Relaxed point defects in Ag2ZnGeTeS3 (P1)

Each is one defect in a periodic cell, named by the atoms that it adds and removes. Nearby atoms may have rearranged, and its site needn't be the most stable one. Unless it was free, the lattice is the bulk crystal's, which may come from another functional.

One Zn vacancy (Ag16Ge8S24Te8Zn7, net moment 0.9 μB), relaxed in r2SCAN+rVV10:
63
Lattice="0.0003 12.0171 -0.2082 -5.7645 0.1886 -10.6812 -11.4608 18.0245 -0.3484" pbc="T T T"
Ge -14.259 15.2 -10.919
S -13.28 22.869 -9.895
S -13.012 16.648 -9.731
S -7.259 10.626 -9.645
Te -15.673 19.797 -9.619
Te -10.029 19.838 -9.573
S -7.314 4.687 -9.533
Te -9.972 13.742 -9.494
Te -15.387 25.52 -9.511
Zn -14.232 18.039 -8.313
Zn -8.555 18.063 -8.316
Ag -11.929 21.552 -8.29
Zn -8.516 11.977 -8.198
Ag -5.902 9.178 -8.057
Ag -11.816 15.239 -7.934
Ag -5.992 3.377 -7.746
S -12.782 25.167 -7.245
S -12.775 19.381 -7.062
S -7.047 13.303 -6.956
S -10.074 16.873 -6.994
S -4.34 5.061 -6.894
S -10.043 10.826 -6.864
S -4.295 10.814 -6.871
S -7.096 7.355 -6.813
Ag -14.5 21.183 -6.145
Ag -14.177 26.927 -6.111
Ge -11.353 24.231 -5.855
Ag -8.587 15.052 -5.818
Ag -8.634 9.04 -5.652
Ge -11.391 18.193 -5.735
Ge -5.635 12.147 -5.634
Ge -5.644 6.16 -5.523
S -10.126 13.586 -4.356
S -4.432 13.623 -4.437
S -10.16 19.555 -4.445
Te -12.821 22.653 -4.438
Te -12.808 28.677 -4.443
S -4.423 7.599 -4.284
Te -7.092 16.704 -4.187
Te -7.054 10.689 -4.083
Zn -11.417 20.946 -3.06
Zn -11.374 26.92 -3.117
Zn -5.656 14.924 -2.914
Zn -5.63 8.908 -2.802
Ag -3.186 12.266 -2.728
Ag -8.961 18.18 -2.677
Ag -3.138 6.199 -2.629
Ag -8.915 12.22 -2.623
S -9.988 22.236 -1.76
S -7.209 19.787 -1.714
S -7.172 13.76 -1.565
S -4.198 16.244 -1.634
S -4.148 10.224 -1.538
S -9.943 16.162 -1.547
S -1.494 1.764 -1.362
S -1.447 7.71 -1.441
Ag -11.477 18.009 -0.549
Ag -5.762 17.972 -0.51
Ag -11.364 24.088 -0.529
Ag -5.759 11.849 -0.372
Ge -8.496 21.15 -0.448
Ge -2.783 15.114 -0.291
Ge -2.761 9.053 -0.199
